Relaxed surfaces of MnInPd4 (P21/m)

Miller indices refer to the conventional cell with roughly a = 5.5 Å, b = 4.1 Å, c = 8.2 Å, beta = 90.5°. A slab's termination, or an adsorbate's site, needn't be the most stable one. Unless it was free, the lattice is the bulk crystal's, which may come from another functional.

A (001) slab (2 In, 2 Mn and 8 Pd atoms), relaxed in RPBE:
12
Lattice="4.1559 0 0 0 5.6708 0 0 0 21.3867" pbc="T T F"
In 3.117 0.901 7.303
Pd 3.117 3.699 7.316
Pd 1.039 5.152 8.544
Pd 1.039 2.328 8.711
Mn 3.117 3.66 9.953
Pd 3.117 0.813 10.095
Pd 1.039 4.857 11.291
Mn 1.039 2.01 11.434
Pd 3.117 3.343 12.676
Pd 3.117 0.519 12.842
Pd 1.039 1.972 14.071
In 1.039 4.77 14.084

A (001) slab with O added as an adsorbate (4 In, 4 Mn, 1 O and 16 Pd atoms, net moment 0.1 μB), relaxed in RPBE with the first 12 atoms held:
25
Lattice="4.1559 5.6708 0 -4.1559 5.6708 0 0 0 21.3867" pbc="T T F"
Pd -1.039 3.699 6.066
In -1.039 6.572 6.053
In 3.117 6.572 6.053
Pd -1.039 9.37 6.066
Pd -3.117 5.152 7.294
Pd 1.039 5.152 7.294
Pd 1.039 2.328 7.461
Pd 1.039 7.998 7.461
Mn -1.039 3.66 8.703
Mn -1.039 9.331 8.703
Pd -1.039 6.484 8.845
Pd 3.117 6.484 8.845
Pd -3.12 4.855 10.046
Pd 1.044 4.855 10.045
Mn 1.041 2.011 10.18
Mn 1.035 7.67 10.185
Pd -1.052 3.336 11.389
Pd -1.055 9.011 11.399
Pd -1.084 6.175 11.593
Pd 3.113 6.198 11.584
Pd 1.062 2.097 12.834
In 1.026 4.787 12.841
Pd 0.983 7.578 12.81
In -3.039 4.607 12.879
O -0.049 0.522 13.601

A (001) slab with O added as an adsorbate (4 In, 4 Mn, 1 O and 16 Pd atoms, net moment 0.3 μB), relaxed in RPBE with the first 12 atoms held:
25
Lattice="4.1559 5.6708 0 -4.1559 5.6708 0 0 0 21.3867" pbc="T T F"
Pd -1.039 3.699 6.066
In -1.039 6.572 6.053
In 3.117 6.572 6.053
Pd -1.039 9.37 6.066
Pd -3.117 5.152 7.294
Pd 1.039 5.152 7.294
Pd 1.039 2.328 7.461
Pd 1.039 7.998 7.461
Mn -1.039 3.66 8.703
Mn -1.039 9.331 8.703
Pd -1.039 6.484 8.845
Pd 3.117 6.484 8.845
Pd -3.118 4.846 10.058
Pd 1.04 4.846 10.058
Mn 1.05 2.004 10.182
Mn 1.028 7.675 10.182
Pd -1.039 3.278 11.337
Pd -1.039 9.056 11.43
Pd -1.039 6.254 11.491
Pd 3.117 6.136 11.637
Pd 1.021 2.014 12.799
Pd 1.057 7.685 12.799
In -3.029 4.759 12.944
In 0.951 4.759 12.944
O -1.039 5.494 13.549

A (001) slab with CO added as an adsorbate (1 C, 4 In, 4 Mn, 1 O and 16 Pd atoms, net moment 0.1 μB), relaxed in RPBE with the first 12 atoms held:
26
Lattice="4.1559 5.6708 0 -4.1559 5.6708 0 0 0 21.3867" pbc="T T F"
Pd -1.039 3.699 6.066
In -1.039 6.572 6.053
In 3.117 6.572 6.053
Pd -1.039 9.37 6.066
Pd -3.117 5.152 7.294
Pd 1.039 5.152 7.294
Pd 1.039 2.328 7.461
Pd 1.039 7.998 7.461
Mn -1.039 3.66 8.703
Mn -1.039 9.331 8.703
Pd -1.039 6.484 8.845
Pd 3.117 6.484 8.845
Pd -3.117 4.85 10.036
Pd 1.039 4.837 10.035
Mn 1.039 1.986 10.225
Mn 1.039 7.671 10.18
Pd -1.017 3.326 11.417
Pd -1.061 8.997 11.418
Pd -1.066 6.183 11.582
Pd 3.143 6.183 11.582
In -3.117 4.745 12.815
In 1.039 4.78 12.807
Pd 1.038 7.626 12.8
Pd 1.041 1.971 13.072
C 1.009 2.019 14.996
O 0.986 2.033 16.154

A (001) slab with CO added as an adsorbate (1 C, 4 In, 4 Mn, 1 O and 16 Pd atoms, net moment 0.1 μB), relaxed in RPBE with the first 12 atoms held:
26
Lattice="4.1559 5.6708 0 -4.1559 5.6708 0 0 0 21.3867" pbc="T T F"
Pd -1.039 3.699 6.066
In -1.039 6.572 6.053
In 3.117 6.572 6.053
Pd -1.039 9.37 6.066
Pd -3.117 5.152 7.294
Pd 1.039 5.152 7.294
Pd 1.039 2.328 7.461
Pd 1.039 7.998 7.461
Mn -1.039 3.66 8.703
Mn -1.039 9.331 8.703
Pd -1.039 6.484 8.845
Pd 3.117 6.484 8.845
Pd -3.103 4.871 10.048
Pd 1.025 4.871 10.048
Mn 1.006 2.016 10.161
Mn 1.072 7.687 10.161
Pd -1.039 9.021 11.349
Pd -1.039 3.321 11.482
Pd 3.117 6.221 11.609
Pd -1.039 6.139 11.652
In -3.178 4.728 12.821
In 1.101 4.728 12.821
Pd 1.173 1.964 12.866
Pd 0.905 7.635 12.867
C -1.04 7.284 13.666
O -1.039 7.065 14.841

A (001) slab (4 In, 4 Mn and 16 Pd atoms), relaxed in RPBE with the first 12 atoms held:
24
Lattice="4.1559 5.6708 0 -4.1559 5.6708 0 0 0 21.3867" pbc="T T F"
Pd -1.039 3.699 6.066
In -1.039 6.572 6.053
In 3.117 6.572 6.053
Pd -1.039 9.37 6.066
Pd -3.117 5.152 7.294
Pd 1.039 5.152 7.294
Pd 1.039 2.328 7.461
Pd 1.039 7.998 7.461
Mn -1.039 3.66 8.703
Mn -1.039 9.331 8.703
Pd -1.039 6.484 8.845
Pd 3.117 6.484 8.845
Pd -3.117 4.849 10.041
Pd 1.039 4.85 10.041
Mn 1.039 2.005 10.187
Mn 1.039 7.676 10.185
Pd -1.039 3.329 11.428
Pd -1.039 9 11.428
Pd -1.04 6.174 11.591
Pd 3.118 6.174 11.591
Pd 1.039 1.95 12.826
In -3.117 4.747 12.832
In 1.039 4.747 12.832
Pd 1.039 7.62 12.823
